Relaxed structures from a DFT study of an interstitial O2 molecule in amorphous InGaZnO4 (cooled at 3 K/ps)

They can include metastable forms and reference structures, such as a clean host or a free molecule. Learned potentials proposed many of the starting structures, and made any amorphous part.

A periodic cell (Ga24In24O98Zn24, net moment 2 μB), relaxed in r2SCAN:
170
Lattice="12.8984 0 0 0 12.8984 0 0 0 12.8984" pbc="T T T"
O 9.692 11.942 0.143
Zn 3.359 6.555 0.243
O 1.467 2.912 0.268
Ga 7.86 12.185 0.327
O 11.362 1.373 0.379
O 4.698 2.253 0.429
O 7.712 4.276 0.363
Zn 7.994 6.338 0.418
O 12.666 7.088 0.363
O 11.554 4.038 0.614
O 5.848 12.232 0.62
Ga 10.932 7.653 0.814
O 7.856 1.034 1.038
O 9.727 6.365 1.098
Zn 5.856 4.767 1.23
O 4.865 9.475 1.319
Ga 0.926 12.218 1.326
O 7.647 10.609 1.421
O 6.422 6.796 1.47
Zn 10.611 0.006 1.614
In 12.755 2.43 1.564
O 3.95 5.059 1.551
O 12.109 11.589 1.609
In 3.125 3.105 1.658
O 2.659 7.649 1.684
In 8.422 2.843 1.835
In 5.819 1.111 1.861
O 0.993 5.151 1.856
O 2.385 11.344 1.973
Zn 10.814 5.023 2.149
Zn 3.065 9.508 2.105
O 10.743 8.913 2.16
Ga 5.937 10.643 2.166
In 0.693 7.254 2.338
Zn 9.028 9.788 2.337
O 0.874 0.825 2.427
O 6.493 3.146 2.627
O 3.98 1.507 2.893
Zn 3.474 6.367 2.993
O 10.189 1.219 3.145
O 9.502 3.956 3.148
O 11.711 6.523 3.085
Zn 3.355 12.534 3.086
O 0.575 9.157 3.226
O 5.297 12.075 3.16
O 12.2 3.49 3.29
In 11.793 10.403 3.284
In 6.717 7.545 3.382
O 2.092 3.271 3.528
Ga 0.82 4.579 3.662
O 8.746 8.323 3.741
O 9.788 11.177 3.704
O 6.246 9.554 3.795
O 7.15 0.93 3.895
Ga 10.493 7.569 3.963
O 1.76 6.244 4.066
O 3.285 9.592 4.143
Zn 8.909 0.061 4.178
O 4.774 6.929 4.238
Zn 0.731 0.322 4.262
Ga 11.045 2.442 4.268
Ga 6.364 2.594 4.488
O 7.136 5.829 4.504
In 3.375 2.254 4.837
O 4.892 3.76 4.758
Ga 6.057 12.511 4.83
O 2.571 0.134 4.939
O 12.808 11.466 4.885
In 8.785 4.759 4.986
Ga 4.867 9.643 5.033
In 1.44 9.752 5.005
Ga 5.426 5.472 5.133
O 11.064 9.015 5.112
O 12.379 1.435 5.311
In 8.993 9.925 5.304
O 10.177 6.318 5.375
O 7.614 11.61 5.434
O 5.278 1.228 5.638
O 10.403 3.446 5.704
O 0.275 4.812 5.681
O 7.513 3.228 5.808
O 4.873 11.384 5.794
Ga 1.371 6.363 5.855
O 9.573 0.592 6.068
O 0.671 8.063 6.17
In 11.463 12.519 6.203
Zn 0.541 2.806 6.402
Zn 11.369 5.06 6.377
Ga 3.28 12.095 6.391
O 2.434 2.883 6.563
O 8.076 8.586 6.587
O 5.22 8.741 6.591
Zn 9.131 2.331 6.697
Ga 11.931 8.752 6.761
O 2.201 10.63 6.791
O 5.35 5.515 6.975
O 2.749 6.162 6.983
Zn 9.145 7.094 6.953
O 10.139 10.943 7.002
In 8.276 12.227 7.32
O 8.56 5.345 7.383
Ga 5.236 1.276 7.537
Ga 6.715 9.017 7.715
O 3.676 0.296 7.81
In 3.376 4.234 7.842
In 6.793 4.188 7.768
In 4.333 7.26 7.775
O 10.797 7.793 7.804
O 12.496 2.603 8.092
O 5.086 3 8.131
O 12.663 9.788 8.148
O 12.144 12.569 8.139
O 6.844 0.659 8.157
O 8.557 2.88 8.409
O 11.395 5.122 8.399
Ga 1.608 9.911 8.4
O 7.343 10.587 8.425
O 4.585 10.418 8.563
O 1.525 4.676 8.878
O 6.014 7.842 8.949
O 2.666 8.388 9.018
In 11.032 10.994 9.029
O 5.072 11.416 9.039
Ga 12.556 1.107 9.163
Ga 12.764 4.051 9.171
In 9.282 4.701 9.322
Ga 11.376 6.837 9.253
O 9.13 12.53 9.313
O 4.003 5.737 9.46
Zn 2.902 12.891 9.573
In 8.076 1.417 9.827
In 1.95 6.489 9.77
O 2.229 10.994 9.775
O 7.186 4.927 9.876
O 1.289 0.965 9.96
Ga 8.084 11.094 10.02
O 0.021 7.259 10.085
O 9.87 6.508 10.229
O 9.463 9.937 10.317
O 11.325 1.354 10.503
In 5.914 6.548 10.591
O 3.338 2.74 10.821
O 11.919 11.245 10.948
O 6.521 2.173 11.024
O 9.024 3.232 10.989
O 12.405 4.116 10.954
In 3.336 9.262 10.965
O 4.275 0.126 11.05
Zn 9.118 8.091 11.054
Zn 3.724 4.547 11.164
Zn 0.988 11.183 11.298
O 5.152 10.056 11.418
O 7.262 12.024 11.356
Ga 4.76 1.853 11.539
Ga 7.132 3.871 11.513
Zn 1.731 1.805 11.606
Zn 12.85 8.328 11.732
In 10.882 2.926 11.844
O 2.174 5.706 11.763
O 4.358 7.537 11.773
O 7.394 7.593 11.846
Ga 5.39 11.782 11.795
Zn 11.904 0.099 11.881
O 5.506 4.87 11.937
O 1.505 9.406 11.933
O 10.808 8.621 12.136
Zn 10.479 10.503 12.12
O 0.977 12.762 12.459
In 0.426 5.005 12.729
Zn 5.798 8.467 12.882

A periodic cell (Ga24In24O98Zn24, net moment 2 μB), relaxed in HSE06:
170
Lattice="12.8984 0 0 0 12.8984 0 0 0 12.8984" pbc="T T T"
Zn 3.316 6.579 0.23
O 9.689 11.94 0.167
O 1.475 2.909 0.29
O 7.671 4.303 0.336
Ga 7.861 12.187 0.345
O 11.364 1.388 0.38
O 4.709 2.25 0.434
Zn 7.987 6.375 0.403
O 12.66 7.094 0.37
O 11.568 4.034 0.597
O 5.847 12.244 0.635
Ga 10.932 7.671 0.827
O 9.728 6.376 1.049
O 7.856 1.041 1.06
Zn 5.819 4.834 1.154
O 4.862 9.493 1.318
Ga 0.92 12.219 1.347
O 7.642 10.623 1.446
O 3.924 5.062 1.526
O 6.428 6.814 1.472
Zn 10.627 0.018 1.619
In 12.755 2.43 1.558
O 12.112 11.583 1.635
In 3.141 3.1 1.652
O 2.634 7.655 1.69
In 8.353 2.888 1.784
In 5.817 1.108 1.871
O 0.969 5.166 1.856
O 2.369 11.342 2.005
Zn 10.802 5.031 2.109
Zn 3.072 9.509 2.119
O 10.726 8.925 2.167
Ga 5.936 10.641 2.18
In 0.674 7.256 2.346
O 0.852 0.826 2.439
Zn 9.013 9.802 2.382
O 6.475 3.112 2.642
O 3.977 1.504 2.884
Zn 3.453 6.361 2.986
O 9.478 3.954 3.071
O 11.678 6.54 3.055
Zn 3.364 12.53 3.099
O 10.268 1.155 3.211
O 5.305 12.073 3.171
O 12.216 3.467 3.293
O 0.547 9.143 3.255
In 11.782 10.4 3.295
In 6.712 7.536 3.387
O 2.124 3.295 3.515
Ga 0.824 4.571 3.651
O 8.734 8.324 3.76
O 6.222 9.534 3.793
O 9.787 11.154 3.75
O 7.166 0.906 3.926
Ga 10.477 7.57 3.968
O 1.738 6.239 4.06
Zn 8.93 0.059 4.208
O 4.783 6.891 4.213
O 3.275 9.571 4.164
Zn 0.727 0.303 4.272
Ga 11.107 2.394 4.29
Ga 6.373 2.568 4.497
O 7.152 5.831 4.507
In 3.385 2.261 4.82
O 4.91 3.743 4.769
Ga 6.069 12.499 4.842
O 2.574 0.146 4.943
In 8.796 4.73 4.911
O 12.79 11.456 4.901
Ga 4.861 9.644 5.04
In 1.435 9.746 5.008
Ga 5.444 5.454 5.12
O 11.055 8.995 5.131
O 10.161 6.285 5.348
In 9.007 9.921 5.341
O 12.41 1.421 5.355
O 7.61 11.587 5.472
O 5.277 1.221 5.634
O 10.399 3.433 5.662
O 0.273 4.813 5.686
O 7.527 3.242 5.789
Ga 1.371 6.357 5.85
O 4.859 11.384 5.786
O 9.581 0.581 6.109
O 0.683 8.06 6.169
In 11.464 12.511 6.225
Zn 0.574 2.81 6.425
Zn 11.354 5.04 6.374
Ga 3.277 12.104 6.389
O 2.467 2.896 6.547
O 8.094 8.587 6.612
O 5.227 8.744 6.595
Zn 9.131 2.342 6.687
Ga 11.944 8.733 6.762
O 2.191 10.641 6.783
Zn 9.148 7.072 6.927
O 5.361 5.52 6.96
O 2.768 6.167 6.954
O 10.14 10.947 7.032
In 8.273 12.224 7.34
O 8.566 5.34 7.401
Ga 5.23 1.291 7.527
In 6.804 4.203 7.747
Ga 6.723 9.015 7.721
O 3.682 0.297 7.808
In 3.391 4.254 7.814
In 4.342 7.257 7.757
O 10.825 7.742 7.777
O 6.837 0.668 8.141
O 12.541 2.597 8.114
O 5.096 3.019 8.108
O 12.663 9.781 8.144
O 12.134 12.569 8.155
O 8.549 2.892 8.403
O 11.392 5.091 8.409
Ga 1.608 9.913 8.39
O 7.354 10.579 8.444
O 4.613 10.449 8.569
O 1.531 4.694 8.852
O 6.003 7.837 8.941
O 2.659 8.387 9.009
In 11.046 10.984 9.033
O 5.094 11.425 9.047
Ga 12.57 1.1 9.174
Ga 12.782 4.053 9.178
Ga 11.379 6.811 9.241
In 9.27 4.711 9.323
O 9.096 12.561 9.332
O 3.992 5.746 9.439
Zn 2.911 12.892 9.576
In 8.054 1.442 9.795
In 1.947 6.492 9.755
O 2.229 10.989 9.766
O 7.177 4.938 9.867
O 1.291 0.943 9.985
Ga 8.094 11.105 10.031
O 0.019 7.242 10.072
O 9.871 6.512 10.213
O 9.481 9.955 10.308
O 11.349 1.366 10.512
In 5.906 6.56 10.581
O 3.348 2.732 10.841
In 3.312 9.256 10.95
O 11.919 11.258 10.943
O 6.53 2.18 11.021
O 9.04 3.257 10.983
O 12.433 4.11 10.96
Zn 9.131 8.097 11.045
O 4.291 0.129 11.06
Zn 3.707 4.552 11.135
Zn 0.987 11.185 11.295
O 5.098 10.067 11.431
O 7.255 11.968 11.393
Ga 4.772 1.851 11.549
Ga 7.125 3.886 11.485
Zn 1.746 1.798 11.623
O 2.157 5.71 11.746
Zn 12.837 8.309 11.723
In 10.895 2.933 11.83
O 4.342 7.541 11.757
O 7.383 7.611 11.821
Ga 5.386 11.779 11.82
Zn 11.917 0.111 11.888
O 5.491 4.882 11.903
O 1.491 9.396 11.904
O 10.803 8.633 12.146
Zn 10.485 10.519 12.118
O 0.978 12.748 12.482
In 0.425 5.01 12.736
Zn 5.771 8.503 12.848

A periodic cell (Ga24In24O98Zn24, charge -1, net moment 1 μB), relaxed in r2SCAN:
170
Lattice="12.8984 0 0 0 12.8984 0 0 0 12.8984" pbc="T T T"
O 9.641 11.896 0.115
Zn 3.427 6.662 0.239
Zn 5.988 8.267 0.239
O 1.479 2.922 0.261
Ga 7.807 12.167 0.291
O 11.36 1.365 0.371
O 4.715 2.359 0.429
O 7.726 4.189 0.428
O 12.665 7.101 0.385
Zn 8.097 6.163 0.489
O 5.829 12.225 0.488
O 11.587 4.045 0.618
Ga 10.923 7.664 0.825
O 7.818 1.038 0.994
Zn 5.865 4.659 1.228
O 4.874 9.543 1.229
O 9.779 6.359 1.264
Ga 0.911 12.216 1.316
O 6.518 6.811 1.53
In 12.763 2.419 1.552
O 3.989 5.105 1.558
O 12.091 11.599 1.616
Zn 10.567 12.88 1.562
In 3.118 3.158 1.669
O 2.694 7.672 1.706
In 5.799 1.102 1.808
O 7.691 10.96 1.808
In 8.457 2.748 1.919
O 1.029 5.152 1.859
O 2.36 11.346 1.995
Zn 3.098 9.537 2.093
Zn 10.878 4.994 2.214
O 10.721 8.914 2.183
Ga 5.92 10.652 2.185
In 0.72 7.257 2.344
O 0.88 0.822 2.423
Zn 9.037 9.849 2.395
O 6.508 3.123 2.655
O 3.968 1.533 2.866
Zn 3.51 6.387 3.017
O 10.127 1.244 3.084
O 5.256 12.113 3.111
Zn 3.323 12.572 3.076
O 9.534 3.918 3.212
O 11.781 6.507 3.162
O 0.574 9.156 3.215
O 12.203 3.486 3.281
In 11.808 10.405 3.291
O 2.089 3.28 3.541
In 6.76 7.53 3.464
Ga 0.818 4.592 3.671
O 8.753 8.345 3.781
O 6.184 9.521 3.788
O 9.867 11.196 3.792
O 7.152 0.916 3.89
Ga 10.506 7.558 3.964
O 1.792 6.245 4.069
O 3.27 9.543 4.13
Zn 8.895 0.026 4.164
Ga 10.99 2.465 4.24
Zn 0.727 0.322 4.263
O 4.796 6.925 4.294
Ga 6.361 2.568 4.506
O 7.141 5.795 4.544
In 3.373 2.252 4.844
O 4.892 3.749 4.767
Ga 6.053 12.496 4.792
O 12.833 11.462 4.889
O 2.568 0.144 4.952
In 8.783 4.725 5.049
Ga 4.833 9.611 5.045
In 1.436 9.738 5
O 11.086 8.997 5.11
Ga 5.428 5.448 5.177
O 12.347 1.434 5.271
In 9.017 9.918 5.349
O 10.154 6.315 5.376
O 7.607 11.59 5.414
O 5.265 1.211 5.629
O 10.414 3.425 5.742
O 0.282 4.812 5.668
O 4.861 11.374 5.728
O 7.507 3.186 5.843
Ga 1.396 6.354 5.859
O 9.562 0.588 6.046
O 0.687 8.046 6.179
In 11.444 12.507 6.177
Zn 0.526 2.79 6.372
Zn 11.373 5.072 6.368
Ga 3.293 12.067 6.387
O 2.423 2.866 6.576
O 8.036 8.6 6.629
O 5.135 8.82 6.67
Zn 9.145 2.301 6.758
Ga 11.935 8.735 6.757
O 2.219 10.601 6.771
O 5.374 5.49 7.015
O 2.786 6.135 6.969
Zn 9.096 7.086 6.965
O 10.137 10.932 6.975
In 8.255 12.218 7.313
O 8.572 5.304 7.378
Ga 5.232 1.239 7.537
Ga 6.66 9.091 7.746
O 3.75 0.177 7.839
In 6.795 4.13 7.812
In 4.349 7.247 7.8
O 10.798 7.751 7.768
In 3.367 4.214 7.88
O 6.854 0.678 8.134
O 12.528 2.597 8.086
O 5.057 2.965 8.131
O 12.648 9.786 8.124
O 12.149 12.575 8.111
O 11.428 5.103 8.382
Ga 1.593 9.902 8.376
O 7.192 10.689 8.415
O 8.562 2.818 8.477
O 1.529 4.715 8.876
O 6.042 7.833 8.939
O 2.681 8.405 9.008
In 11.006 11.022 9.016
Ga 12.595 1.094 9.15
Ga 12.787 4.042 9.166
Ga 11.397 6.822 9.222
In 9.296 4.67 9.325
O 9.158 12.466 9.264
O 4.008 5.791 9.489
Zn 2.933 12.82 9.581
O 2.143 11.01 9.728
O 7.189 4.913 9.849
In 1.949 6.528 9.768
O 1.337 0.992 9.935
In 8.007 1.297 9.886
Ga 8.02 11.034 10.035
O 0.021 7.28 10.077
O 9.92 6.469 10.208
O 9.528 9.918 10.212
O 11.372 1.369 10.497
In 6.004 6.589 10.604
O 4.91 10.54 10.691
O 3.311 2.919 10.817
In 3.381 9.308 10.95
O 11.922 11.251 10.947
O 4.239 0.337 11.007
O 6.502 2.273 10.994
O 9.057 3.287 11.031
O 12.464 4.11 10.961
Zn 9.139 8.058 11.016
O 7.101 9.611 11.099
Zn 3.768 4.688 11.211
O 7.301 12.358 11.2
Zn 0.983 11.156 11.294
Zn 1.758 1.881 11.548
Ga 4.744 2.028 11.512
Ga 7.194 3.908 11.523
Ga 5.415 11.97 11.607
Zn 12.855 8.329 11.738
In 10.911 2.936 11.842
O 2.197 5.828 11.796
O 7.601 7.208 11.848
O 4.521 7.685 11.834
Zn 11.937 0.104 11.864
O 1.54 9.38 11.924
O 5.558 4.92 11.969
Zn 10.436 10.493 12.039
O 10.8 8.608 12.141
O 7.247 9.849 12.411
O 0.983 12.742 12.453
In 0.46 5.021 12.735

A periodic cell (Ga24In24O98Zn24, charge -1, net moment 1 μB), relaxed in HSE06:
170
Lattice="12.8984 0 0 0 12.8984 0 0 0 12.8984" pbc="T T T"
O 9.62 11.881 0.129
Zn 3.408 6.65 0.231
O 1.478 2.905 0.282
Zn 5.865 8.337 0.288
Ga 7.8 12.184 0.307
O 11.335 1.388 0.367
O 7.675 4.184 0.436
O 12.659 7.091 0.396
O 4.801 2.455 0.46
Zn 8.018 6.188 0.542
O 5.833 12.285 0.493
O 11.611 4.051 0.607
Ga 10.915 7.656 0.837
O 7.841 1.027 1.059
Zn 5.75 4.354 1.066
O 9.762 6.352 1.228
O 4.785 9.657 1.228
Ga 0.879 12.228 1.341
In 12.738 2.425 1.546
O 3.989 5.078 1.532
O 6.557 7.026 1.537
O 12.066 11.606 1.643
Zn 10.553 12.895 1.559
In 3.075 3.159 1.681
O 2.683 7.664 1.705
In 5.806 1.091 1.845
O 7.652 10.901 1.752
In 8.439 2.773 1.91
O 1.034 5.149 1.858
Zn 3.047 9.543 2.117
O 2.3 11.356 2.059
Zn 10.861 5.004 2.188
O 10.702 8.902 2.196
Ga 5.9 10.652 2.218
In 0.714 7.253 2.348
O 0.835 0.84 2.431
Zn 9.009 9.841 2.42
O 6.508 3.049 2.682
O 3.939 1.53 2.828
Zn 3.515 6.371 2.997
O 10.161 1.228 3.124
O 11.769 6.515 3.141
O 5.268 12.134 3.13
Zn 3.325 12.565 3.092
O 9.518 3.927 3.178
O 0.555 9.15 3.222
O 12.206 3.48 3.283
In 11.788 10.398 3.292
In 6.762 7.543 3.495
O 2.097 3.294 3.555
Ga 0.812 4.592 3.668
O 8.747 8.354 3.816
O 6.149 9.524 3.795
O 9.845 11.175 3.801
O 7.172 0.887 3.958
Ga 10.502 7.564 3.959
O 1.785 6.242 4.056
Zn 8.922 0.028 4.196
O 3.251 9.534 4.155
Zn 0.719 0.314 4.266
Ga 11.03 2.438 4.259
O 4.805 6.893 4.275
Ga 6.374 2.536 4.539
O 7.157 5.8 4.552
In 3.383 2.254 4.825
O 4.911 3.729 4.766
Ga 6.065 12.48 4.822
O 12.808 11.46 4.893
O 2.563 0.16 4.958
In 8.789 4.71 5.018
In 1.419 9.749 4.996
O 11.088 8.993 5.11
Ga 4.813 9.62 5.061
Ga 5.445 5.429 5.16
O 12.364 1.428 5.302
O 10.15 6.294 5.347
In 9.034 9.91 5.374
O 7.601 11.553 5.45
O 5.25 1.206 5.628
O 10.407 3.414 5.724
O 0.289 4.822 5.663
O 4.839 11.379 5.733
O 7.516 3.194 5.849
Ga 1.403 6.365 5.841
O 9.572 0.575 6.086
O 0.698 8.057 6.161
In 11.453 12.509 6.204
Zn 0.561 2.796 6.385
Zn 11.371 5.062 6.357
Ga 3.278 12.081 6.392
O 2.459 2.883 6.557
O 8.062 8.597 6.656
Ga 11.952 8.738 6.745
O 5.149 8.812 6.666
Zn 9.147 2.308 6.772
O 2.198 10.62 6.763
O 2.792 6.155 6.949
Zn 9.115 7.067 6.944
O 5.37 5.481 6.997
O 10.15 10.933 6.989
In 8.258 12.198 7.32
O 8.593 5.281 7.366
Ga 5.209 1.252 7.53
O 10.845 7.702 7.719
Ga 6.67 9.082 7.747
O 3.74 0.185 7.844
In 6.802 4.143 7.806
In 3.39 4.243 7.836
In 4.357 7.246 7.788
O 6.827 0.655 8.102
O 12.584 2.587 8.101
O 5.066 2.977 8.122
O 12.648 9.785 8.118
O 12.142 12.58 8.131
O 11.457 5.074 8.374
Ga 1.592 9.911 8.371
O 7.201 10.675 8.422
O 8.553 2.804 8.505
O 1.559 4.717 8.861
O 6.034 7.823 8.925
O 2.676 8.412 9.002
In 11.016 11.02 9.02
Ga 12.623 1.09 9.164
Ga 12.823 4.038 9.168
Ga 11.436 6.801 9.184
In 9.301 4.689 9.31
O 9.131 12.473 9.263
O 3.999 5.807 9.456
Zn 2.965 12.807 9.609
In 1.957 6.53 9.748
O 2.122 11.017 9.722
In 7.935 1.257 9.832
O 7.191 4.93 9.808
O 1.357 0.979 9.959
Ga 8.03 11.019 10.037
O 9.956 6.48 10.149
O 0.039 7.269 10.06
O 9.55 9.93 10.209
O 11.403 1.396 10.503
In 6.041 6.623 10.613
O 4.841 10.571 10.719
O 3.348 2.92 10.872
In 3.36 9.306 10.94
O 11.915 11.274 10.942
O 4.276 0.376 11.035
O 6.562 2.286 11.015
O 12.517 4.105 10.963
Zn 9.192 8.026 11.02
O 9.118 3.438 11.052
O 7.122 9.555 11.056
Zn 3.776 4.712 11.15
O 7.294 12.321 11.21
Zn 0.972 11.15 11.299
Zn 1.784 1.9 11.548
Ga 4.799 2.057 11.539
Ga 7.255 3.951 11.484
Ga 5.405 11.966 11.631
Zn 12.852 8.3 11.737
In 10.939 2.964 11.825
O 2.194 5.827 11.776
O 7.668 7.138 11.795
O 4.51 7.687 11.827
Zn 11.95 0.127 11.869
O 5.571 4.916 11.905
O 1.529 9.369 11.903
Zn 10.446 10.504 12.033
O 10.812 8.615 12.16
O 7.107 9.8 12.334
O 0.968 12.722 12.478
In 0.473 5.027 12.74

A periodic cell (Ga24In24O98Zn24, charge -2), relaxed in r2SCAN:
170
Lattice="12.8984 0 0 0 12.8984 0 0 0 12.8984" pbc="T T T"
Zn 6.097 8.382 0.019
Zn 3.451 6.644 0.193
O 9.69 11.883 0.209
Ga 7.831 12.236 0.2
O 1.524 2.922 0.27
O 12.651 7.075 0.34
O 11.415 1.349 0.365
O 4.73 2.314 0.435
O 7.714 4.218 0.4
Zn 8.097 6.207 0.43
O 5.841 12.269 0.523
O 11.607 4.033 0.604
Ga 10.933 7.641 0.827
O 7.852 1.03 1.056
Zn 5.881 4.782 1.219
O 9.778 6.329 1.202
O 5.073 9.456 1.225
O 7.679 10.704 1.446
Ga 0.95 12.254 1.369
In 12.792 2.432 1.546
O 6.535 6.798 1.481
Zn 3.133 9.713 1.463
O 3.998 5.159 1.561
O 2.697 7.783 1.573
Zn 10.614 12.895 1.594
In 3.172 3.182 1.67
O 12.139 11.626 1.668
In 5.83 1.111 1.848
O 1.052 5.183 1.829
In 8.453 2.8 1.889
O 10.759 8.921 2.145
Zn 10.897 4.991 2.19
Ga 6.022 10.597 2.234
O 2.297 11.337 2.193
In 0.742 7.296 2.276
Zn 9.082 9.858 2.295
O 0.912 0.87 2.454
O 6.522 3.124 2.671
O 3.997 1.509 2.892
Zn 3.524 6.596 2.968
O 10.197 1.239 3.119
O 11.785 6.52 3.099
O 5.343 12.074 3.127
O 9.55 3.931 3.179
O 0.533 9.127 3.232
Zn 3.401 12.527 3.156
O 12.245 3.505 3.283
In 11.81 10.407 3.306
In 6.803 7.521 3.404
O 2.152 3.329 3.535
Ga 0.866 4.631 3.64
O 8.789 8.334 3.735
O 9.812 11.182 3.716
O 6.295 9.53 3.831
O 7.189 0.907 3.917
Ga 10.534 7.556 3.948
O 1.803 6.312 4.019
O 3.342 9.462 4.109
Zn 8.947 0.053 4.191
Zn 0.762 0.302 4.273
Ga 11.068 2.448 4.254
O 4.856 6.938 4.25
Ga 6.387 2.56 4.522
O 7.173 5.788 4.514
In 3.396 2.258 4.846
O 4.926 3.745 4.796
Ga 6.093 12.492 4.831
In 1.524 9.734 4.929
O 12.843 11.464 4.891
O 2.599 0.153 4.985
In 8.805 4.705 5.027
Ga 4.867 9.599 5.031
O 11.088 9.004 5.084
Ga 5.452 5.46 5.152
O 12.401 1.437 5.296
O 10.176 6.296 5.344
In 9.02 9.906 5.307
O 7.636 11.582 5.452
O 5.297 1.208 5.641
O 0.317 4.845 5.64
O 10.437 3.41 5.729
O 4.875 11.371 5.729
O 7.547 3.169 5.845
Ga 1.412 6.407 5.819
O 9.611 0.562 6.059
O 0.699 8.087 6.17
In 11.491 12.493 6.214
Zn 11.402 5.063 6.334
Zn 0.556 2.801 6.378
Ga 3.314 12.059 6.414
O 2.447 2.864 6.578
O 8.065 8.605 6.626
O 5.179 8.821 6.661
Ga 11.947 8.81 6.75
Zn 9.176 2.275 6.767
O 2.862 6.119 6.835
O 2.204 10.62 6.766
Zn 9.104 7.069 6.924
O 5.432 5.516 6.994
O 10.211 10.871 6.957
O 8.592 5.289 7.363
In 8.291 12.168 7.352
Ga 5.276 1.239 7.554
O 10.81 7.748 7.698
Ga 6.689 9.083 7.745
In 6.818 4.123 7.795
In 3.385 4.247 7.84
In 4.353 7.255 7.764
O 3.785 0.184 7.855
O 6.89 0.661 8.143
O 12.574 2.607 8.099
O 5.074 2.979 8.105
O 12.209 12.562 8.132
O 12.66 9.777 8.18
O 11.396 5.048 8.353
Ga 1.61 9.909 8.39
O 8.579 2.79 8.486
O 7.181 10.675 8.458
O 1.546 4.786 8.83
O 6.041 7.838 8.934
O 2.729 8.382 8.926
Ga 11.347 6.784 9.135
In 10.978 11.068 9.072
Ga 12.604 1.102 9.161
Ga 12.824 4.077 9.156
O 9.25 12.442 9.186
In 9.309 4.629 9.318
O 4.018 5.776 9.457
Zn 2.917 12.853 9.569
O 2.313 10.977 9.721
In 1.96 6.582 9.814
In 8.082 1.227 9.915
O 7.209 4.913 9.852
O 1.335 0.993 9.961
O 12.853 7.081 10.044
O 9.86 6.488 10.14
Ga 7.829 10.954 10.176
O 9.394 9.934 10.318
O 11.366 1.314 10.502
In 5.988 6.566 10.563
O 3.377 2.828 10.815
O 5.316 10.499 10.802
In 3.42 9.303 10.913
O 6.514 2.246 10.97
O 9.079 3.284 11.046
O 12.496 4.059 10.95
Zn 9.132 8.08 10.976
O 11.972 11.185 10.973
O 4.157 0.233 11.09
Zn 3.785 4.613 11.155
O 6.575 9.855 11.242
O 7.59 12.457 11.237
Ga 4.794 1.904 11.528
Ga 7.181 3.878 11.506
O 1.399 9.088 11.497
Zn 1.201 11.044 11.454
Zn 1.809 1.839 11.585
Zn 12.653 8.258 11.604
In 10.94 2.893 11.834
O 2.238 5.76 11.774
O 4.519 7.679 11.765
Zn 11.995 0.046 11.861
O 5.56 4.931 11.943
O 7.541 7.391 11.855
O 10.743 8.59 12.143
Zn 10.444 10.514 12.059
Ga 4.681 11.723 12.144
O 3.192 10.723 12.502
O 1.002 12.722 12.487
In 0.472 5.019 12.709
